Relaxed surfaces of Rh9In3Sn8Rb3 (P-6m2)

Miller indices refer to the conventional cell with roughly a = 5.6 Å, c = 21.9 Å. A slab's termination, or an adsorbate's site, needn't be the most stable one. Unless it was free, the lattice is the bulk crystal's, which may come from another functional.

A (0001) slab (3 In, 3 Rb, 9 Rh and 8 Sn atoms), relaxed in r2SCAN+rVV10 with the first 14 atoms held:
23
Lattice="5.6268 0 0 -2.8134 4.8729 0 0 0 34.2863" pbc="T T F"
Sn 2.813 1.624 12.106
Sn 0 3.249 12.101
Rh -1.406 2.437 14.229
Rh 1.406 2.437 14.229
Rh 0 4.872 14.229
In 0 0 14.303
Sn 2.813 1.624 16.342
Sn 0 3.249 16.343
In 0 0 18.456
Rh 2.813 0 18.456
Rh -1.407 2.437 18.456
Rh 1.407 2.437 18.456
Sn 2.813 1.624 20.571
Sn 0 3.249 20.57
Rb 0 3.249 7.955
Rb 0 0 10.571
In 0 0 22.65
Rh 2.813 0 22.684
Rh -1.407 2.436 22.684
Rh 1.407 2.436 22.684
Sn 2.813 1.624 24.815
Sn 0 3.249 24.811
Rb 0 0 26.609

A (10-10) slab (9 In, 9 Rb, 27 Rh and 24 Sn atoms), relaxed in r2SCAN+rVV10 with the first 23 atoms held:
69
Lattice="5.6268 0 0 0 21.0127 0 0 0 28.8945" pbc="T T F"
Rh 0 0 12.823
In 2.813 0 12.823
Rh 0 4.228 12.824
In 2.813 4.153 12.823
Rb 2.813 7.88 12.823
Rb 2.813 13.133 12.823
Rh 0 16.785 12.824
In 2.813 16.86 12.823
Sn 0 2.113 14.447
Sn 0 6.355 14.447
Rb 0 10.506 14.447
Sn 0 14.657 14.447
Sn 0 18.9 14.447
Rh 1.407 0 15.259
Rh 4.22 0 15.259
Rh 1.406 4.228 15.259
Rh 4.221 4.228 15.259
Rh 1.406 16.785 15.259
Rh 4.221 16.785 15.259
Sn 2.813 2.114 16.072
Sn 2.813 6.351 16.072
Sn 2.813 14.662 16.072
Sn 2.813 18.898 16.072
Rb 0 7.198 7.14
Rb 0 13.815 7.14
Rh 2.813 0 7.94
Rh 2.813 4.169 7.948
Rh 2.813 16.844 7.948
In 0 0 8.08
In 0 3.89 8.099
In 0 17.123 8.099
Sn 2.813 6.302 9.421
Sn 2.813 14.711 9.421
Sn 2.813 2.075 9.45
Rb 2.813 10.506 9.517
Sn 2.813 18.937 9.45
Rh 1.431 0 10.42
Rh 4.196 0 10.42
Rh 1.437 4.182 10.413
Rh 4.19 4.182 10.413
Rh 1.437 16.83 10.413
Rh 4.19 16.83 10.413
Sn 0 6.329 11.079
Sn 0 14.684 11.079
Sn 0 2.102 11.214
Sn 0 18.911 11.214
In 0 0 17.598
In 0 4.202 17.603
In 0 16.81 17.603
Rh 2.813 0 17.709
Rh 2.813 4.236 17.708
Rb 0 8.081 17.667
Rb 0 12.932 17.667
Rh 2.813 16.776 17.708
Sn 2.813 2.132 19.38
Sn 2.813 6.463 19.409
Sn 2.813 14.549 19.409
Sn 2.813 18.881 19.38
Rh 1.342 0 19.98
Rh 4.285 0 19.98
Rh 1.352 4.291 19.969
Rh 4.275 4.291 19.969
Rh 1.352 16.722 19.969
Rh 4.275 16.722 19.969
Sn 0 2.153 20.68
Sn 0 18.86 20.68
Sn 0 6.365 20.877
Sn 0 14.648 20.877
Rb 2.813 10.506 21.027

A (10-11) slab (9 In, 9 Rb, 27 Rh and 24 Sn atoms), relaxed in r2SCAN+rVV10 with the first 36 atoms held:
69
Lattice="5.6268 0 0 2.8134 21.5704 0 0 0 31.9213" pbc="T T F"
Sn 5.627 17.676 12.417
Sn 5.627 4.723 12.748
Rb 2.813 11.692 12.697
Rh 1.406 2.467 13.058
Rh 4.221 2.467 13.058
Sn 2.813 0.225 13.372
Rh 5.627 15.25 13.523
In 2.813 15.323 13.539
Rb 5.627 8.767 13.686
Sn 2.813 4.352 14.329
In 2.813 19.369 14.477
Rh 5.627 19.369 14.477
Sn 5.627 12.811 14.624
In 5.627 1.844 15.415
Rh 2.813 1.917 15.433
Sn 5.627 16.943 15.582
Rh 4.221 14.7 15.895
Rh 7.032 14.7 15.895
Sn 2.813 12.448 16.207
Rb 5.627 5.474 16.257
Sn 5.627 21.06 16.537
Rh 4.22 18.818 16.851
Rh 7.033 18.818 16.851
Sn 2.813 16.575 17.164
Rb 5.627 10.592 17.444
Sn 2.813 3.622 17.495
Rh 1.408 1.367 17.805
Rh 4.219 1.367 17.805
Sn 2.813 20.694 18.119
Rh 2.813 14.149 18.27
In 5.627 14.222 18.286
Rb 2.813 7.666 18.433
Sn 5.627 3.251 19.076
Rh 2.813 18.268 19.224
In 5.627 18.268 19.224
Sn 2.813 11.71 19.371
Rb 5.627 13.255 7.647
Rh 2.812 16.487 8.828
In 5.627 16.55 8.982
Rb 5.623 20.559 9.193
Sn 2.814 14.048 9.738
Rh 5.626 2.974 10.728
In 2.813 2.726 10.752
Rb 2.814 6.157 10.827
Sn 2.813 18.099 10.819
Rh 4.201 15.812 11.196
Rh 7.054 15.812 11.197
Sn 5.627 13.563 11.386
Sn 5.627 0.585 11.732
Rh 4.161 19.911 12.2
Rh 7.093 19.911 12.199
In 2.813 0.77 20.059
Rh 5.627 0.817 20.201
Sn 2.812 15.845 20.348
Rh 4.268 13.632 20.53
Rh 6.985 13.63 20.53
Sn 5.625 11.421 20.936
Rb 2.813 4.496 21.299
Sn 2.814 19.89 21.291
Rh 4.257 17.696 21.552
Rh 6.997 17.698 21.552
Sn 5.627 15.413 21.945
Rh 1.497 0.181 22.369
Rh 4.13 0.179 22.368
Sn 5.626 2.359 22.472
Sn 5.626 19.528 22.973
In 2.813 17.154 23.787
Sn 2.814 1.865 23.904
Rh 5.627 17.115 23.915

A (10-11) slab (15 In, 15 Rb, 45 Rh and 40 Sn atoms), relaxed in r2SCAN+rVV10 with the first 36 atoms held:
115
Lattice="5.6268 0 0 2.8134 21.5704 0 0 0 41.4152" pbc="T T F"
Sn 2.813 16.575 17.164
Rb 5.627 10.592 17.444
Sn 2.813 3.622 17.495
Rh 1.408 1.367 17.805
Rh 4.219 1.367 17.805
Sn 2.813 20.694 18.119
Rh 2.813 14.149 18.27
In 5.627 14.222 18.286
Rb 2.813 7.666 18.433
Sn 5.627 3.251 19.076
Rh 2.813 18.268 19.224
In 5.627 18.268 19.224
Sn 2.813 11.71 19.371
In 2.813 0.743 20.162
Rh 5.627 0.816 20.18
Sn 2.813 15.842 20.329
Rh 4.219 13.599 20.642
Rh 7.035 13.599 20.642
Rb 2.813 4.374 21.004
Sn 5.627 11.348 20.954
Sn 2.813 19.959 21.284
Rh 4.22 17.717 21.597
Rh 7.034 17.717 21.597
Sn 5.627 15.474 21.911
Sn 5.627 2.522 22.242
Rb 2.813 9.491 22.191
Rh 1.406 0.266 22.552
Rh 4.221 0.266 22.552
Sn 5.627 19.594 22.866
Rh 5.627 13.048 23.017
In 2.813 13.121 23.033
Rb 5.627 6.565 23.18
Sn 2.813 2.15 23.823
In 2.813 17.167 23.971
Rh 5.627 17.167 23.971
Sn 5.627 10.609 24.118
Rb 5.627 13.305 7.61
Rh 2.813 16.526 8.831
In 5.626 16.574 8.997
Rb 5.626 20.552 9.215
Sn 2.814 14.084 9.71
Rb 2.813 6.065 10.432
Rh 5.626 2.848 10.64
In 2.813 2.645 10.774
Sn 2.813 18.121 10.828
Rh 4.191 15.83 11.207
Rh 7.063 15.83 11.207
Sn 5.627 13.594 11.365
Sn 5.627 0.543 11.745
Rh 4.148 19.899 12.253
Rh 7.106 19.899 12.253
Sn 5.627 17.692 12.417
Sn 5.626 4.694 12.469
Rb 2.813 11.626 12.482
Rh 1.372 2.446 13.088
Rh 4.255 2.445 13.088
Sn 2.813 0.24 13.372
Rh 5.627 15.247 13.516
Rb 5.628 8.383 13.621
In 2.813 15.308 13.587
Sn 2.814 4.419 14.139
Rh 5.627 19.378 14.484
Sn 5.627 12.801 14.577
In 2.813 19.347 14.597
In 5.627 1.812 15.448
Rh 2.813 1.98 15.419
Sn 5.627 16.932 15.581
Rh 4.227 14.689 15.899
Rh 7.027 14.689 15.899
Rb 5.627 5.336 16.152
Sn 2.813 12.445 16.173
Sn 5.627 21.09 16.528
Rh 4.238 18.819 16.863
Rh 7.015 18.819 16.863
In 2.813 21.255 24.89
Rh 5.627 21.294 24.926
Sn 5.627 14.723 25.072
Rh 4.201 12.472 25.38
Rh 7.052 12.472 25.38
Sn 2.814 10.2 25.776
Rb 5.627 3.426 25.905
Sn 5.627 18.868 26.025
Rh 4.221 16.612 26.325
Rh 7.032 16.611 26.325
Sn 2.813 14.369 26.649
Sn 2.814 1.432 27.014
Rb 5.627 8.226 27.121
Rh 4.203 20.759 27.278
Rh 7.051 20.759 27.278
Sn 2.813 18.497 27.555
In 5.627 12.054 27.67
Rh 2.813 11.942 27.794
Sn 5.627 1.05 28.634
In 5.627 16.108 28.648
Rh 2.813 16.091 28.699
Sn 2.814 9.519 29.159
Rh 2.813 20.142 29.636
In 5.627 20.207 29.55
Sn 2.813 13.708 29.835
Rh 4.309 11.539 30.024
Rh 6.945 11.539 30.024
Rb 2.813 2.856 30.554
Sn 5.627 9.311 30.64
Sn 2.814 17.735 30.775
Rh 4.269 15.567 31.025
Rh 6.985 15.567 31.025
Sn 5.627 13.29 31.506
Sn 5.627 0.351 31.723
Rh 4.276 19.662 31.85
Rh 6.978 19.662 31.85
Sn 5.627 17.451 32.421
Rb 2.813 11.177 33.125
Sn 5.627 21.554 33.062
In 2.813 15.115 33.279
Rh 5.627 15.038 33.401

A (0001) slab (6 In, 6 Rb, 18 Rh and 16 Sn atoms), relaxed in r2SCAN+rVV10:
46
Lattice="5.6268 0 0 0 9.7459 0 0 0 36.9127" pbc="T T F"
Rb 2.813 8.328 8.105
Rb 2.813 4.715 10.225
Rb 0 0.094 10.579
Sn 2.813 1.639 12.116
Sn 0 3.29 12.127
Sn 0 6.464 12.09
Sn 2.813 8.066 12.078
Rh 1.404 2.432 14.236
Rh 4.223 2.432 14.236
Rh 1.404 7.302 14.221
Rh 4.223 7.302 14.221
Rh 2.813 9.731 14.201
Rh 0 4.873 14.262
In 2.813 4.867 14.266
In 0 9.739 14.297
Sn 2.813 1.608 16.337
Sn 0 6.503 16.348
Sn 2.813 8.113 16.336
Sn 0 3.241 16.351
Rh 1.407 2.429 18.457
Rh 4.22 2.429 18.457
Rh 0 4.866 18.461
In 2.813 4.865 18.454
Rh 1.407 7.302 18.455
Rh 4.22 7.302 18.455
In 0 9.738 18.459
Rh 2.813 9.739 18.451
Sn 2.813 1.63 20.565
Sn 0 3.24 20.577
Sn 0 6.481 20.575
Sn 2.813 8.114 20.562
In 2.813 4.866 22.616
In 0 9.74 22.646
Rh 2.813 0 22.651
Rh 1.409 2.429 22.692
Rh 4.218 2.429 22.692
Rh 0 4.858 22.712
Rh 1.409 7.305 22.676
Rh 4.217 7.305 22.676
Sn 2.813 1.591 24.823
Sn 0 3.193 24.834
Sn 0 6.512 24.796
Sn 2.813 8.163 24.786
Rb 2.813 4.967 26.333
Rb 0 9.588 26.688
Rb 0 3.455 28.808

A (10-12) slab (9 In, 9 Rb, 27 Rh and 24 Sn atoms), relaxed in r2SCAN+rVV10 with the first 37 atoms held:
69
Lattice="5.6268 0 0 0 23.1628 0 0 0 31.5608" pbc="T T F"
Sn 0 10.563 12.371
Rb 0 3.048 12.466
Sn 0 19.613 12.987
Rh 1.408 21.873 13.139
Rh 4.219 21.873 13.139
Sn 2.813 0.981 13.298
Rh 0 17.012 13.571
In 2.813 17.012 13.571
Sn 2.813 9.884 13.846
Rh 1.406 12.152 14.002
Rh 4.221 12.152 14.002
Sn 0 14.411 14.155
Rb 0 7.813 14.676
Sn 0 0.294 14.77
Rb 2.813 4.747 15.045
In 2.813 20.78 15.319
Rh 0 20.847 15.351
Sn 2.813 13.727 15.629
Rh 1.407 15.987 15.781
Rh 4.22 15.987 15.781
Sn 0 18.246 15.934
Rh 2.813 11.126 16.214
In 0 11.194 16.244
Sn 2.813 8.513 16.791
Rb 2.813 0.997 16.887
Sn 2.813 17.563 17.408
Rh 1.406 19.822 17.56
Rh 4.221 19.822 17.56
Sn 0 22.094 17.719
In 0 14.962 17.992
Rh 2.813 14.961 17.992
Sn 0 7.834 18.267
Rh 1.408 10.101 18.423
Rh 4.219 10.101 18.423
Sn 2.813 12.361 18.576
Rb 2.813 5.763 19.097
Sn 2.813 21.406 19.19
Sn 2.813 12.745 8.015
Sn 0 11.943 9.294
Rh 1.454 14.156 9.732
Rh 4.173 14.156 9.732
Sn 2.813 16.38 9.949
Rb 2.813 9.853 10.131
Rb 0 7.095 10.711
In 0 22.767 11.008
Rh 2.813 22.893 10.976
Sn 0 15.848 11.176
Rh 1.468 18.034 11.465
Rh 4.159 18.034 11.465
Sn 2.813 20.332 11.454
Rh 0 13.19 11.779
In 2.813 13.2 11.904
Rb 0 2.334 19.373
In 0 18.768 19.646
Rh 2.813 18.779 19.783
Sn 0 11.564 20.2
Rh 1.366 13.896 20.158
Rh 4.26 13.896 20.158
Sn 2.813 16.096 20.356
Rh 0 9.012 20.589
In 2.813 9.183 20.568
Rb 0 22.155 21.606
Rh 1.334 17.73 21.783
Rh 4.293 17.73 21.783
Sn 0 15.441 21.892
In 2.813 12.942 22.267
Sn 2.813 19.88 22.309
Rh 0 12.925 22.408
Sn 0 19.097 23.57

A (20-23) slab (15 In, 15 Rb, 45 Rh and 40 Sn atoms), relaxed in r2SCAN+rVV10 with the first 57 atoms held:
115
Lattice="5.6268 0 0 2.8134 44.4955 0 0 0 30.8135" pbc="T T F"
Sn 5.627 11.709 12.552
Rb 5.627 32.25 12.819
Sn 5.627 42.756 13.034
In 2.813 18.245 13.106
Rh 5.627 18.245 13.106
Rh 4.22 40.493 13.106
Rh 7.033 40.493 13.106
Sn 2.813 38.229 13.179
Rb 5.627 4.24 13.394
Rb 2.813 29.236 13.49
Sn 5.627 24.777 13.659
Sn 5.627 15.716 13.946
Rh 1.406 13.452 14.018
Rh 4.221 13.452 14.018
Rh 2.813 35.699 14.02
In 5.627 35.77 14.043
Sn 2.813 11.18 14.088
Sn 2.813 2.267 14.427
In 2.813 22.168 14.471
Rh 5.627 22.238 14.496
Rh 4.221 44.486 14.495
Rh 7.032 44.486 14.495
Sn 2.813 42.223 14.568
Sn 2.813 33.156 14.854
Rb 5.627 9.202 15.12
Sn 5.627 19.708 15.335
Rh 1.407 17.445 15.407
Rh 4.22 17.445 15.407
Rh 2.813 39.692 15.408
In 5.627 39.693 15.408
Sn 2.813 15.181 15.48
Rb 2.813 25.688 15.695
Rb 2.813 6.187 15.791
Sn 5.627 1.729 15.96
Sn 2.813 37.163 16.247
Rh 2.813 12.651 16.321
In 5.627 12.722 16.344
Rh 4.219 34.899 16.319
Rh 7.035 34.899 16.319
Sn 5.627 32.627 16.389
Sn 5.627 23.714 16.728
Rh 1.406 21.438 16.796
Rh 4.221 21.438 16.796
In 5.627 43.615 16.772
Rh 2.813 43.685 16.798
Sn 2.813 19.175 16.869
Sn 2.813 10.108 17.155
Rb 2.813 30.649 17.421
Sn 2.813 41.155 17.636
Rh 2.813 16.644 17.709
In 5.627 16.644 17.709
Rh 4.22 38.892 17.709
Rh 7.034 38.892 17.709
Sn 5.627 36.628 17.781
Rb 2.813 2.639 17.996
Rb 5.627 27.635 18.092
Sn 2.813 23.176 18.261
Rb 2.813 34.402 7.934
Sn 2.814 13.475 7.97
Sn 5.627 12.794 9.333
Rh 5.626 37.422 9.483
Rh 1.458 15.024 9.576
Rh 4.169 15.024 9.577
Sn 2.814 17.267 9.568
In 2.814 37.505 9.666
Rh 2.813 23.767 9.909
In 5.627 23.505 9.978
Sn 5.627 34.896 10.121
Rb 5.626 26.935 10.192
Rb 2.815 41.597 10.261
Rb 2.814 10.807 10.393
Sn 2.814 21.313 10.688
Sn 5.627 16.841 10.842
Rh 1.457 19.052 10.916
Rh 4.17 19.052 10.916
Rb 5.627 8.097 11.269
Sn 5.627 38.823 11.632
Rh 5.627 14.26 11.707
Sn 2.814 34.251 11.71
In 2.813 14.294 11.828
Rh 4.246 36.499 11.765
Rh 7.008 36.499 11.764
Sn 2.813 25.348 11.985
Rh 2.813 0.75 12.248
Rh 4.192 23.04 12.245
Rh 7.062 23.04 12.244
In 5.627 0.668 12.263
Sn 5.627 20.81 12.263
Rh 1.358 11.895 18.51
Rh 4.269 11.895 18.51
Sn 2.814 14.115 18.568
Rh 5.627 34.122 18.575
In 2.813 34.259 18.557
Sn 5.627 9.652 18.674
In 5.627 20.601 18.971
Rh 4.273 42.866 18.978
Rh 6.98 42.866 18.978
Rh 2.814 20.63 19.118
Sn 5.627 0.594 19.191
Sn 5.627 40.592 19.223
Sn 2.814 18.037 19.94
In 2.813 38.091 19.894
Rh 1.37 15.83 19.961
Rh 4.257 15.83 19.962
Rh 5.627 38.102 19.962
Sn 5.627 13.518 20.104
Sn 5.627 44.487 20.519
Rb 5.627 24.168 20.555
Rh 1.318 19.779 21.207
Rh 4.308 19.779 21.208
Sn 2.814 21.942 21.53
Sn 5.628 17.504 21.563
In 2.814 15.053 22.126
Rh 5.627 15.002 22.246
Sn 5.627 21.307 22.895

A (20-21) slab (15 In, 15 Rb, 45 Rh and 40 Sn atoms), relaxed in r2SCAN+rVV10 with the first 66 atoms held:
115
Lattice="5.6268 0 0 2.8134 42.307 0 0 0 31.3294" pbc="T T F"
Sn 5.627 22.599 12.328
Sn 2.813 39.46 12.648
Rb 2.813 12.484 12.791
Sn 5.627 26.807 12.816
Sn 5.627 1.351 13.135
Rh 5.627 16.112 13.212
In 2.813 16.186 13.22
Rh 4.219 37.266 13.211
Rh 7.035 37.266 13.211
Sn 5.627 5.565 13.623
In 2.813 20.312 13.698
Rh 5.627 20.312 13.698
Rh 4.22 41.465 13.698
Rh 7.034 41.465 13.698
Sn 5.627 35.063 13.773
Rb 5.627 9.688 14.102
Rh 1.406 3.358 14.184
Rh 4.221 3.358 14.184
In 2.813 24.437 14.176
Rh 5.627 24.511 14.186
Sn 5.627 39.271 14.261
Sn 5.627 13.812 14.58
Rb 2.813 28.139 14.606
Sn 2.813 1.165 14.748
Sn 5.627 18.025 15.068
Sn 2.813 5.373 15.236
Rb 2.813 33.357 15.211
Rh 1.406 15.831 15.631
Rh 4.221 15.831 15.631
Sn 5.627 22.224 15.555
Rh 5.627 36.985 15.633
In 2.813 37.059 15.64
Sn 5.627 26.438 16.044
Rh 1.407 20.031 16.118
Rh 4.22 20.031 16.118
In 2.813 41.185 16.118
Rh 5.627 41.184 16.119
Sn 2.813 13.629 16.194
Rb 5.627 30.561 16.522
In 5.627 3.003 16.597
Rh 2.813 3.077 16.607
Rh 4.221 24.231 16.605
Rh 7.032 24.231 16.605
Sn 2.813 17.837 16.682
Rb 5.627 6.705 17.026
Sn 5.627 34.684 17
Sn 2.813 22.038 17.169
Sn 5.627 38.898 17.488
Rb 5.627 11.923 17.631
Sn 2.813 26.246 17.657
Sn 2.813 0.79 17.975
Rh 2.813 15.551 18.053
In 5.627 15.625 18.06
Rh 4.221 36.704 18.051
Rh 7.032 36.704 18.051
Sn 2.813 5.003 18.464
Rh 2.813 19.75 18.539
In 5.627 19.75 18.539
Rh 4.22 40.904 18.539
Rh 7.033 40.904 18.539
Sn 2.813 34.502 18.614
Rb 2.813 9.127 18.942
Rh 1.408 2.797 19.025
Rh 4.219 2.797 19.025
Rh 2.813 23.95 19.027
In 5.627 23.876 19.017
Rb 5.627 13.471 7.588
Rb 5.633 20.902 8.305
Rh 2.816 16.817 8.405
In 5.628 16.895 8.551
Rb 5.626 28.199 9.019
Rh 2.815 24.972 9.37
In 5.627 24.776 9.486
Sn 2.814 14.498 9.583
Rb 5.626 34.608 9.753
Sn 2.815 18.644 10.199
Sn 2.814 22.762 10.676
Rh 1.427 16.414 10.836
Rh 4.2 16.414 10.837
Rh 2.814 37.621 10.83
In 5.627 37.841 10.955
Sn 2.813 26.97 11.059
Sn 5.627 14.202 11.279
Rh 1.466 20.594 11.373
Rh 4.161 20.594 11.374
Rb 2.813 6.74 11.534
Rb 2.804 31.137 11.65
Rh 5.627 3.604 11.829
Sn 5.627 18.414 11.824
Rh 4.199 24.79 11.811
Rh 7.054 24.789 11.81
In 2.813 3.324 11.856
Sn 2.813 35.293 12.027
Sn 2.814 38.686 19.099
Sn 5.627 0.624 19.589
Sn 2.814 13.222 19.579
Rb 5.627 27.811 19.697
Sn 2.813 17.476 19.925
Sn 5.627 4.749 20.019
Rh 1.354 15.308 20.36
Rh 4.272 15.308 20.36
Sn 2.813 21.608 20.403
In 5.627 40.637 20.837
Rh 1.372 19.454 20.915
Rh 4.255 19.454 20.915
Rh 2.813 40.631 20.885
Sn 5.627 13.165 21.065
Sn 2.814 25.784 21.065
Rh 4.281 23.584 21.322
Rh 6.973 23.584 21.322
Sn 5.627 17.236 21.567
Sn 5.627 21.439 22.093
Sn 5.626 25.484 22.536
In 2.813 19.175 23.198
Rh 5.627 19.153 23.328

A (11-20) slab (12 In, 12 Rb, 36 Rh and 32 Sn atoms), relaxed in r2SCAN+rVV10 with the first 40 atoms held:
92
Lattice="9.7459 0 0 0 21.0127 0 0 0 27.1539" pbc="T T F"
In 0 0 12.17
Rh 4.873 0 12.17
Sn 3.249 2.113 12.17
Sn 6.497 2.114 12.17
In 0 4.153 12.17
Rh 4.872 4.228 12.17
Sn 3.249 6.355 12.17
Sn 6.497 6.351 12.17
Rb 0 7.88 12.17
Rb 3.249 10.506 12.17
Rb 0 13.133 12.17
Sn 3.249 14.657 12.17
Sn 6.497 14.662 12.17
Rh 4.872 16.785 12.17
In 0 16.86 12.17
Sn 3.249 18.9 12.17
Sn 6.497 18.898 12.17
Rh 2.437 0 13.577
Rh 7.31 0 13.577
Rh 2.437 4.228 13.576
Rh 7.31 4.228 13.578
Rh 2.437 16.785 13.576
Rh 7.31 16.785 13.578
Rh 0 0 14.984
In 4.873 0 14.984
Sn 1.624 2.114 14.984
Sn 8.122 2.113 14.984
In 4.873 4.153 14.984
Rh 9.745 4.228 14.984
Sn 1.624 6.351 14.984
Sn 8.122 6.355 14.984
Rb 4.873 7.88 14.984
Rb 8.122 10.506 14.984
Rb 4.873 13.133 14.984
Sn 1.624 14.662 14.984
Sn 8.122 14.657 14.984
Rh 9.745 16.785 14.984
In 4.873 16.86 14.984
Sn 1.624 18.898 14.984
Sn 8.122 18.9 14.984
Rh 2.688 0 8.181
Rh 7.032 4.141 8.188
Rh 7.032 16.872 8.188
Rb 9.697 10.506 8.359
Rb 4.898 7.488 8.903
Rb 4.898 13.524 8.903
Sn 8.223 6.252 9.095
Sn 8.223 14.761 9.095
Sn 1.624 2.086 9.292
Sn 8.091 2.071 9.264
Sn 1.533 6.282 9.297
Sn 1.533 14.731 9.297
Sn 1.624 18.927 9.292
Sn 8.091 18.941 9.264
In 4.925 0 9.474
Rh 9.73 0 9.482
In 4.811 3.946 9.485
Rh 0.007 4.136 9.499
Rh 0.007 16.877 9.499
In 4.811 17.066 9.485
Rh 7.298 0 10.685
Rh 2.447 4.207 10.686
Rh 2.447 16.805 10.686
Rh 2.412 0 10.804
Rh 7.334 4.251 10.793
Rh 7.334 16.762 10.793
Rh 7.285 0 16.35
Rh 2.461 4.251 16.361
Rh 2.461 16.762 16.361
Rh 2.425 0 16.469
Rh 7.319 4.207 16.468
Rh 7.319 16.805 16.468
In 0.052 0 17.68
Rh 4.857 0 17.672
In 9.684 3.946 17.669
Rh 4.88 4.136 17.655
Rh 4.88 16.877 17.655
In 9.684 17.066 17.669
Sn 3.218 2.071 17.89
Sn 6.497 2.086 17.862
Sn 6.406 6.282 17.857
Sn 6.406 14.731 17.857
Sn 3.218 18.941 17.89
Sn 6.497 18.927 17.862
Sn 3.35 6.252 18.059
Sn 3.35 14.761 18.059
Rb 0.025 7.488 18.251
Rb 0.025 13.524 18.251
Rb 4.824 10.506 18.795
Rh 7.561 0 18.973
Rh 2.16 4.141 18.966
Rh 2.16 16.872 18.966
